Relaxed structures from a DFT study of Nb on Al's site at the antiphase boundary on (110) in RhAl (Pm-3m)

They can include metastable forms and reference structures, such as a clean host or a free molecule. Learned potentials proposed many of the starting structures, and made any amorphous part.

A guest at one site (Al65NbRh66), relaxed in r2SCAN:
132
Lattice="0 8.4251 0 -8.9361 0 0 -1.4894 0.828 23.3657" pbc="T T T"
Rh -8.933 1.666 0.917
Rh -5.955 1.666 0.917
Rh -2.975 1.666 0.917
Al -7.443 3.772 0.921
Al -4.465 3.772 0.921
Al -1.486 3.772 0.921
Rh -8.933 5.879 0.918
Rh -5.954 5.878 0.917
Rh -2.975 5.878 0.917
Al -7.444 7.984 0.92
Al -4.465 7.984 0.92
Al -1.486 7.985 0.92
Al -7.444 1.663 3.028
Al -4.465 1.663 3.024
Al -1.485 1.663 3.028
Rh -8.933 3.771 3.015
Rh -5.954 3.769 3.014
Rh -2.975 3.769 3.014
Al -7.444 5.875 3.028
Al -4.465 5.874 3.027
Al -1.486 5.875 3.028
Rh -8.933 7.982 3.014
Rh -5.955 7.982 3.013
Rh -2.975 7.982 3.012
Rh -8.934 1.661 5.111
Rh -5.952 1.659 5.106
Rh -2.979 1.659 5.106
Al -7.445 3.765 5.135
Al -4.465 3.764 5.133
Al -1.486 3.765 5.135
Rh -8.934 5.873 5.114
Rh -5.955 5.87 5.108
Rh -2.976 5.871 5.108
Al -7.444 7.976 5.132
Al -4.466 7.976 5.124
Al -1.486 7.977 5.132
Al -7.43 1.647 7.25
Rh -8.934 3.745 7.198
Rh -5.955 3.754 7.191
Rh -2.976 3.753 7.191
Rh -8.934 7.977 7.189
Rh -5.95 7.963 7.183
Rh -2.981 7.964 7.184
Al -4.465 1.646 7.267
Al -1.499 1.647 7.251
Al -7.445 5.855 7.263
Al -4.465 5.855 7.259
Al -1.484 5.855 7.263
Rh -8.93 1.575 9.3
Rh -5.959 1.578 9.298
Rh -2.968 1.576 9.299
Rh -8.932 5.797 9.3
Rh -5.943 5.782 9.299
Rh -2.985 5.781 9.298
Al -7.395 7.885 9.321
Al -1.537 7.883 9.322
Al -7.436 3.712 9.37
Al -4.466 3.684 9.378
Al -1.495 3.711 9.369
Al -4.467 7.909 9.372
Nb -8.937 0.423 11.557
Al -5.929 0.459 11.601
Al -3.002 0.458 11.602
Al -8.933 4.67 11.604
Al -5.918 4.666 11.602
Al -3.011 4.665 11.602
Rh -7.437 2.589 11.695
Rh -4.466 2.578 11.703
Rh -1.495 2.588 11.694
Rh -7.437 6.775 11.699
Rh -4.467 6.8 11.7
Rh -1.498 6.773 11.704
Al -8.933 2.527 13.749
Al -5.944 2.518 13.741
Al -2.986 2.518 13.741
Al -5.946 6.725 13.742
Al -2.985 6.725 13.744
Rh -7.436 4.622 13.79
Rh -4.464 4.62 13.805
Rh -1.493 4.62 13.792
Al -8.933 6.711 13.758
Rh -7.434 8.836 13.804
Rh -4.464 8.832 13.812
Rh -1.495 8.836 13.806
Rh -7.44 2.503 15.886
Rh -4.464 2.505 15.893
Rh -1.488 2.503 15.887
Al -8.933 4.61 15.859
Al -5.957 4.611 15.863
Al -2.972 4.61 15.864
Rh -7.441 6.717 15.89
Rh -4.465 6.712 15.893
Rh -1.489 6.717 15.891
Al -8.933 8.824 15.864
Al -5.945 8.823 15.879
Al -2.985 8.823 15.88
Al -8.933 2.502 17.97
Al -5.955 2.502 17.974
Al -2.975 2.502 17.974
Rh -7.444 4.606 17.982
Rh -4.465 4.606 17.984
Rh -1.486 4.606 17.983
Al -8.933 6.711 17.971
Al -5.954 6.712 17.975
Al -2.976 6.711 17.975
Rh -7.445 8.819 17.983
Rh -4.465 8.818 17.99
Rh -1.485 8.819 17.985
Rh -7.444 2.498 20.08
Rh -4.465 2.498 20.082
Rh -1.486 2.498 20.081
Al -8.933 4.604 20.077
Al -5.954 4.604 20.078
Al -2.976 4.604 20.078
Rh -7.444 6.71 20.081
Rh -4.465 6.71 20.083
Rh -1.486 6.71 20.081
Al -8.933 8.817 20.08
Al -5.956 8.817 20.081
Al -2.974 8.817 20.081
Al -8.933 2.496 22.182
Al -5.955 2.496 22.183
Al -2.975 2.496 22.182
Rh -7.444 4.602 22.182
Rh -4.465 4.602 22.183
Rh -1.486 4.603 22.182
Al -8.933 6.708 22.183
Al -5.955 6.708 22.183
Al -2.975 6.708 22.183
Rh -7.444 8.815 22.182
Rh -4.465 8.815 22.182
Rh -1.486 8.815 22.182

A guest at one site (Al65NbRh66), relaxed in r2SCAN:
132
Lattice="0 8.4251 0 -8.9361 0 0 -1.4894 0.828 23.3657" pbc="T T T"
Rh -8.933 1.666 0.922
Rh -5.954 1.666 0.92
Rh -2.975 1.666 0.921
Al -7.443 3.772 0.925
Al -4.466 3.772 0.925
Al -1.486 3.772 0.925
Rh -8.933 5.878 0.92
Rh -5.955 5.878 0.92
Rh -2.976 5.879 0.921
Al -7.443 7.984 0.925
Al -4.466 7.984 0.925
Al -1.486 7.984 0.925
Al -7.444 1.664 3.03
Al -4.466 1.664 3.031
Al -1.486 1.664 3.03
Rh -8.934 3.771 3.016
Rh -5.955 3.77 3.016
Rh -2.976 3.771 3.016
Al -7.444 5.877 3.031
Al -4.466 5.877 3.03
Al -1.486 5.877 3.031
Rh -8.934 7.983 3.017
Rh -5.955 7.984 3.016
Rh -2.975 7.984 3.016
Rh -8.934 1.662 5.11
Rh -5.956 1.661 5.109
Rh -2.976 1.661 5.109
Al -7.444 3.767 5.135
Al -4.466 3.767 5.132
Al -1.487 3.767 5.135
Rh -8.934 5.874 5.111
Rh -5.956 5.874 5.108
Rh -2.977 5.874 5.108
Al -7.445 7.979 5.137
Al -4.466 7.978 5.134
Al -1.486 7.979 5.137
Rh -8.935 3.755 7.191
Rh -5.954 3.758 7.187
Rh -2.978 3.757 7.187
Rh -8.935 7.97 7.195
Rh -5.954 7.968 7.189
Rh -2.978 7.967 7.189
Al -7.443 1.648 7.264
Al -1.487 1.648 7.263
Al -4.466 1.651 7.252
Al -7.444 5.863 7.261
Al -4.466 5.861 7.259
Al -1.486 5.863 7.262
Rh -8.933 1.582 9.297
Rh -5.946 1.578 9.285
Rh -2.982 1.578 9.284
Rh -8.931 5.792 9.296
Rh -5.952 5.792 9.292
Rh -2.977 5.791 9.292
Al -7.439 3.705 9.353
Al -4.468 3.696 9.37
Al -1.493 3.705 9.354
Al -7.438 7.912 9.37
Al -4.466 7.91 9.369
Al -1.494 7.911 9.37
Al -8.933 0.424 11.565
Al -5.937 0.449 11.583
Al -2.99 0.45 11.584
Al -8.932 4.689 11.574
Al -5.941 4.68 11.587
Al -2.987 4.679 11.588
Rh -7.413 2.574 11.657
Rh -4.468 2.585 11.689
Rh -1.518 2.575 11.659
Rh -7.436 6.794 11.696
Rh -4.466 6.794 11.686
Rh -1.498 6.794 11.697
Nb -8.931 2.516 13.694
Al -5.924 2.508 13.735
Al -3.006 2.508 13.733
Al -8.933 6.723 13.722
Al -5.926 6.724 13.725
Al -3.004 6.724 13.726
Rh -7.424 4.634 13.79
Rh -4.464 4.619 13.802
Rh -1.504 4.633 13.792
Rh -7.43 8.813 13.788
Rh -4.464 8.826 13.801
Rh -1.498 8.813 13.791
Rh -7.422 2.498 15.906
Rh -4.463 2.498 15.9
Rh -1.505 2.498 15.908
Al -8.932 4.617 15.88
Al -5.948 4.608 15.871
Al -2.98 4.608 15.871
Rh -7.437 6.711 15.88
Rh -4.463 6.71 15.892
Rh -1.49 6.71 15.881
Al -8.932 8.806 15.878
Al -5.949 8.816 15.869
Al -2.979 8.816 15.869
Al -8.932 2.496 17.979
Al -5.945 2.496 17.995
Al -2.984 2.496 17.995
Rh -7.442 4.603 17.99
Rh -4.465 4.605 17.99
Rh -1.488 4.603 17.99
Al -8.932 6.709 17.973
Al -5.958 6.71 17.976
Al -2.972 6.709 17.977
Rh -7.442 8.814 17.989
Rh -4.465 8.811 17.989
Rh -1.488 8.814 17.99
Rh -7.445 2.495 20.088
Rh -4.465 2.495 20.091
Rh -1.485 2.495 20.089
Al -8.933 4.603 20.084
Al -5.955 4.603 20.086
Al -2.976 4.604 20.086
Rh -7.444 6.708 20.086
Rh -4.465 6.707 20.085
Rh -1.486 6.708 20.086
Al -8.933 8.813 20.083
Al -5.955 8.812 20.085
Al -2.976 8.812 20.086
Al -8.933 2.495 22.19
Al -5.956 2.494 22.189
Al -2.974 2.494 22.19
Rh -7.444 4.601 22.186
Rh -4.465 4.601 22.188
Rh -1.486 4.601 22.187
Al -8.933 6.707 22.186
Al -5.954 6.707 22.187
Al -2.976 6.707 22.187
Rh -7.444 8.813 22.186
Rh -4.465 8.813 22.188
Rh -1.486 8.813 22.187

A guest at one site (Al65NbRh66), relaxed in r2SCAN:
132
Lattice="0 8.4251 0 -8.9361 0 0 -1.4894 0.828 23.3657" pbc="T T T"
Rh -8.933 1.666 0.925
Rh -5.955 1.666 0.924
Rh -2.976 1.666 0.926
Al -7.444 3.772 0.929
Al -4.465 3.772 0.929
Al -1.487 3.772 0.929
Rh -8.933 5.878 0.925
Rh -5.955 5.878 0.925
Rh -2.976 5.878 0.926
Al -7.443 7.984 0.932
Al -4.466 7.984 0.932
Al -1.485 7.984 0.932
Al -7.444 1.664 3.035
Al -4.466 1.664 3.035
Al -1.487 1.664 3.035
Rh -8.934 3.771 3.02
Rh -5.955 3.771 3.02
Rh -2.976 3.771 3.021
Al -7.444 5.876 3.035
Al -4.466 5.876 3.036
Al -1.487 5.876 3.035
Rh -8.933 7.984 3.021
Rh -5.955 7.984 3.02
Rh -2.976 7.983 3.021
Rh -8.934 1.662 5.112
Rh -5.956 1.661 5.112
Rh -2.977 1.661 5.112
Al -7.445 3.767 5.141
Al -4.467 3.767 5.14
Al -1.487 3.767 5.141
Rh -8.935 5.874 5.113
Rh -5.956 5.874 5.113
Rh -2.977 5.874 5.113
Al -7.444 7.979 5.139
Al -4.466 7.978 5.14
Al -1.487 7.978 5.14
Rh -8.935 3.757 7.196
Rh -5.956 3.756 7.194
Rh -2.977 3.756 7.193
Rh -8.935 7.968 7.192
Rh -5.956 7.968 7.193
Rh -2.977 7.968 7.193
Al -7.444 1.65 7.262
Al -4.466 1.649 7.26
Al -1.486 1.65 7.262
Al -7.445 5.86 7.266
Al -4.466 5.86 7.263
Al -1.486 5.86 7.266
Rh -8.933 1.578 9.291
Rh -5.951 1.579 9.289
Rh -2.977 1.579 9.288
Rh -8.933 5.791 9.3
Rh -5.954 5.788 9.295
Rh -2.976 5.788 9.295
Al -7.446 3.699 9.375
Al -4.467 3.699 9.373
Al -1.487 3.699 9.376
Al -7.445 7.912 9.369
Al -4.467 7.907 9.366
Al -1.488 7.911 9.37
Al -8.932 0.461 11.579
Al -5.938 0.462 11.565
Al -2.99 0.463 11.566
Al -8.932 4.673 11.594
Al -5.955 4.675 11.592
Al -2.973 4.674 11.592
Rh -7.442 2.584 11.679
Rh -4.466 2.587 11.678
Rh -1.489 2.584 11.68
Rh -7.439 6.803 11.677
Rh -4.466 6.796 11.682
Rh -1.493 6.803 11.678
Al -8.933 2.534 13.69
Al -5.945 2.516 13.706
Al -2.984 2.516 13.706
Al -8.933 6.699 13.688
Al -5.945 6.715 13.708
Al -2.985 6.716 13.709
Rh -7.436 4.617 13.794
Rh -4.464 4.616 13.786
Rh -1.493 4.617 13.796
Rh -7.42 8.825 13.766
Rh -4.465 8.828 13.784
Rh -1.508 8.825 13.767
Nb -8.931 8.82 15.84
Rh -7.423 2.516 15.878
Rh -4.463 2.502 15.883
Rh -1.504 2.515 15.88
Al -8.933 4.605 15.853
Al -5.928 4.605 15.853
Al -3 4.606 15.853
Rh -7.427 6.693 15.877
Rh -4.464 6.706 15.883
Rh -1.501 6.694 15.88
Al -5.923 8.818 15.857
Al -3.005 8.817 15.856
Al -8.932 2.515 17.993
Al -5.947 2.498 17.98
Al -2.981 2.498 17.98
Rh -7.436 4.601 17.979
Rh -4.464 4.601 17.988
Rh -1.492 4.601 17.981
Al -8.933 6.688 17.993
Al -5.948 6.705 17.979
Al -2.981 6.705 17.98
Rh -7.426 8.813 18.003
Rh -4.463 8.814 17.994
Rh -1.502 8.813 18.004
Rh -7.441 2.494 20.09
Rh -4.465 2.498 20.089
Rh -1.489 2.493 20.091
Al -8.933 4.601 20.085
Al -5.958 4.601 20.087
Al -2.972 4.601 20.088
Rh -7.441 6.707 20.09
Rh -4.465 6.703 20.089
Rh -1.489 6.708 20.091
Al -8.932 8.813 20.094
Al -5.944 8.813 20.106
Al -2.986 8.813 20.106
Al -8.933 2.495 22.191
Al -5.955 2.496 22.194
Al -2.975 2.496 22.194
Rh -7.444 4.601 22.189
Rh -4.465 4.6 22.189
Rh -1.486 4.6 22.19
Al -8.933 6.706 22.192
Al -5.955 6.705 22.194
Al -2.976 6.705 22.194
Rh -7.444 8.813 22.193
Rh -4.465 8.813 22.196
Rh -1.485 8.813 22.194

A guest at one site (Al65NbRh66), relaxed in r2SCAN:
132
Lattice="0 8.4251 0 -8.9361 0 0 -1.4894 0.828 23.3657" pbc="T T T"
Rh -8.936 1.665 0.933
Rh -5.951 1.665 0.933
Rh -2.976 1.669 0.931
Al -7.443 3.772 0.936
Al -4.469 3.772 0.937
Al -1.482 3.772 0.937
Rh -8.937 5.88 0.934
Rh -5.951 5.879 0.933
Rh -2.976 5.875 0.931
Al -7.443 7.984 0.945
Al -4.455 7.984 0.955
Al -1.497 7.984 0.956
Al -7.444 1.665 3.044
Al -4.466 1.666 3.046
Al -1.487 1.666 3.047
Rh -8.933 3.771 3.028
Rh -5.955 3.771 3.027
Rh -2.976 3.771 3.027
Al -7.444 5.876 3.044
Al -4.466 5.875 3.046
Al -1.486 5.875 3.047
Rh -8.933 7.984 3.032
Rh -5.955 7.984 3.031
Rh -2.975 7.984 3.033
Rh -8.934 1.662 5.122
Rh -5.956 1.662 5.121
Rh -2.977 1.662 5.122
Al -7.444 3.767 5.15
Al -1.488 3.767 5.15
Rh -8.934 5.874 5.122
Rh -5.956 5.875 5.121
Rh -2.977 5.875 5.122
Al -4.466 3.767 5.15
Al -7.444 7.979 5.153
Al -4.467 7.979 5.153
Al -1.486 7.979 5.153
Rh -8.935 3.756 7.202
Rh -5.956 3.756 7.202
Rh -2.977 3.757 7.203
Rh -8.934 7.969 7.204
Rh -5.955 7.969 7.203
Rh -2.976 7.969 7.204
Al -7.443 1.649 7.274
Al -4.466 1.65 7.273
Al -1.486 1.65 7.273
Al -7.443 5.861 7.274
Al -4.466 5.861 7.274
Al -1.486 5.861 7.273
Rh -8.933 1.576 9.302
Rh -5.954 1.577 9.302
Rh -2.974 1.577 9.302
Rh -8.932 5.788 9.301
Rh -5.953 5.789 9.303
Rh -2.973 5.789 9.303
Al -7.445 3.699 9.384
Al -4.467 3.7 9.384
Al -1.487 3.699 9.384
Al -7.444 7.911 9.383
Al -4.467 7.912 9.383
Al -1.487 7.911 9.384
Al -8.933 0.461 11.596
Al -5.954 0.462 11.596
Al -2.974 0.461 11.597
Al -8.933 4.674 11.601
Al -5.953 4.673 11.6
Al -2.976 4.674 11.601
Rh -7.446 2.585 11.684
Rh -4.466 2.585 11.683
Rh -1.487 2.585 11.684
Rh -7.444 6.796 11.684
Rh -4.467 6.797 11.681
Rh -1.487 6.796 11.684
Al -8.934 2.512 13.712
Al -5.954 2.514 13.709
Al -2.976 2.513 13.709
Al -8.933 6.722 13.712
Al -5.954 6.721 13.709
Al -2.976 6.721 13.709
Rh -7.442 4.616 13.785
Rh -4.464 4.617 13.786
Rh -1.485 4.616 13.785
Rh -7.444 8.829 13.78
Rh -4.465 8.829 13.776
Rh -1.485 8.829 13.781
Al -8.933 4.605 15.838
Al -5.957 4.606 15.836
Al -2.972 4.605 15.837
Al -8.933 8.818 15.828
Al -5.943 8.819 15.817
Al -2.987 8.819 15.817
Rh -7.44 2.496 15.865
Rh -4.464 2.5 15.868
Rh -1.489 2.497 15.866
Rh -7.439 6.712 15.865
Rh -4.464 6.708 15.868
Rh -1.489 6.711 15.866
Al -8.933 2.52 17.93
Al -5.948 2.499 17.946
Al -2.982 2.499 17.947
Al -8.933 6.683 17.93
Al -5.947 6.704 17.947
Al -2.982 6.704 17.947
Rh -7.427 8.813 17.947
Rh -1.504 8.813 17.949
Rh -7.436 4.601 17.97
Rh -4.466 4.601 17.964
Rh -1.495 4.601 17.972
Rh -4.466 8.813 17.961
Rh -7.426 2.513 20.074
Rh -4.465 2.499 20.076
Rh -1.504 2.512 20.077
Al -8.933 4.6 20.073
Al -5.932 4.6 20.073
Al -2.998 4.6 20.072
Rh -7.426 6.687 20.074
Rh -4.465 6.7 20.077
Rh -1.504 6.687 20.077
Nb -8.933 8.813 20.07
Al -5.924 8.813 20.074
Al -3.007 8.813 20.074
Al -8.933 2.516 22.212
Al -5.948 2.497 22.196
Al -2.981 2.497 22.196
Rh -7.436 4.6 22.185
Rh -4.464 4.6 22.193
Rh -1.493 4.6 22.187
Al -8.932 6.683 22.212
Al -5.948 6.703 22.196
Al -2.981 6.703 22.196
Rh -7.427 8.812 22.208
Rh -4.464 8.812 22.198
Rh -1.502 8.812 22.209

A guest at one site (Al65NbRh66), relaxed in r2SCAN:
132
Lattice="0 8.4251 0 -8.9361 0 0 -1.4894 0.828 23.3657" pbc="T T T"
Rh -8.949 1.666 0.947
Rh -5.937 1.667 0.946
Rh -2.975 1.666 0.935
Al -4.459 3.776 0.937
Al -1.492 3.776 0.938
Rh -8.94 5.879 0.926
Rh -5.946 5.879 0.924
Rh -2.975 5.879 0.931
Al -4.459 7.982 0.937
Al -1.492 7.981 0.938
Al -7.443 3.796 0.954
Al -7.443 7.961 0.954
Rh -8.937 3.771 3.033
Rh -5.951 3.771 3.033
Rh -2.976 3.775 3.03
Al -7.444 5.878 3.046
Al -4.469 5.878 3.047
Al -1.483 5.877 3.048
Rh -8.937 7.986 3.033
Rh -5.951 7.985 3.032
Rh -2.976 7.981 3.03
Al -7.443 1.665 3.056
Al -4.455 1.665 3.066
Al -1.497 1.665 3.066
Rh -8.933 1.663 5.129
Rh -5.955 1.663 5.128
Rh -2.976 1.663 5.131
Rh -8.934 5.876 5.125
Rh -5.956 5.876 5.125
Rh -2.977 5.876 5.123
Al -7.444 3.769 5.155
Al -4.466 3.77 5.157
Al -1.487 3.77 5.157
Al -7.444 7.979 5.155
Al -4.466 7.978 5.157
Al -1.487 7.978 5.157
Rh -8.934 3.757 7.207
Rh -5.956 3.757 7.207
Rh -2.976 3.757 7.209
Rh -8.934 7.969 7.208
Rh -5.956 7.969 7.207
Rh -2.977 7.969 7.208
Al -7.443 1.65 7.281
Al -1.485 1.65 7.282
Al -4.466 1.65 7.281
Al -7.444 5.862 7.278
Al -4.465 5.862 7.279
Al -1.487 5.862 7.277
Rh -8.931 1.577 9.308
Rh -5.953 1.577 9.307
Rh -2.975 1.576 9.308
Rh -8.934 5.789 9.305
Rh -5.954 5.789 9.306
Rh -2.973 5.789 9.307
Al -7.444 3.7 9.389
Al -4.466 3.7 9.389
Al -1.487 3.699 9.39
Al -7.444 7.911 9.39
Al -4.467 7.911 9.39
Al -1.487 7.912 9.39
Al -8.933 0.46 11.606
Al -5.954 0.461 11.604
Al -2.974 0.46 11.605
Al -8.933 4.674 11.604
Al -5.954 4.673 11.604
Al -2.974 4.674 11.605
Rh -7.446 2.583 11.686
Rh -4.466 2.584 11.687
Rh -1.488 2.583 11.687
Rh -7.443 6.796 11.689
Rh -4.467 6.796 11.687
Rh -1.487 6.796 11.688
Al -8.934 2.51 13.713
Al -5.955 2.51 13.713
Al -2.975 2.51 13.714
Al -8.933 6.722 13.717
Al -5.953 6.722 13.717
Al -2.976 6.723 13.716
Rh -7.443 4.616 13.787
Rh -4.464 4.616 13.786
Rh -1.485 4.616 13.787
Rh -7.443 8.828 13.787
Rh -4.465 8.828 13.786
Rh -1.485 8.828 13.788
Al -8.933 4.606 15.84
Al -5.954 4.607 15.837
Al -2.975 4.607 15.838
Al -8.933 8.816 15.84
Al -5.954 8.815 15.837
Al -2.975 8.815 15.837
Rh -7.444 2.497 15.865
Rh -4.465 2.497 15.863
Rh -1.486 2.497 15.867
Rh -7.443 6.709 15.869
Rh -4.464 6.709 15.871
Rh -1.485 6.709 15.87
Al -8.934 2.495 17.939
Al -5.944 2.495 17.928
Al -2.986 2.495 17.929
Al -8.933 6.707 17.948
Al -5.958 6.707 17.947
Al -2.972 6.707 17.947
Rh -7.44 4.599 17.961
Rh -4.465 4.603 17.964
Rh -1.49 4.6 17.962
Rh -7.44 8.814 17.961
Rh -4.465 8.81 17.964
Rh -1.49 8.814 17.962
Rh -7.428 2.494 20.047
Rh -1.503 2.493 20.048
Al -8.934 4.624 20.041
Al -8.934 8.789 20.041
Rh -4.466 2.493 20.059
Al -5.949 4.604 20.057
Al -2.982 4.603 20.057
Rh -7.437 6.706 20.069
Rh -4.466 6.706 20.064
Rh -1.495 6.706 20.07
Al -5.948 8.809 20.057
Al -2.982 8.809 20.057
Nb -8.933 2.494 22.18
Al -5.924 2.494 22.18
Al -3.006 2.494 22.18
Rh -7.426 4.62 22.178
Rh -4.465 4.606 22.18
Rh -1.504 4.62 22.182
Al -8.933 6.706 22.18
Al -5.932 6.707 22.18
Al -2.998 6.706 22.18
Rh -7.426 8.793 22.178
Rh -4.465 8.807 22.18
Rh -1.504 8.793 22.182
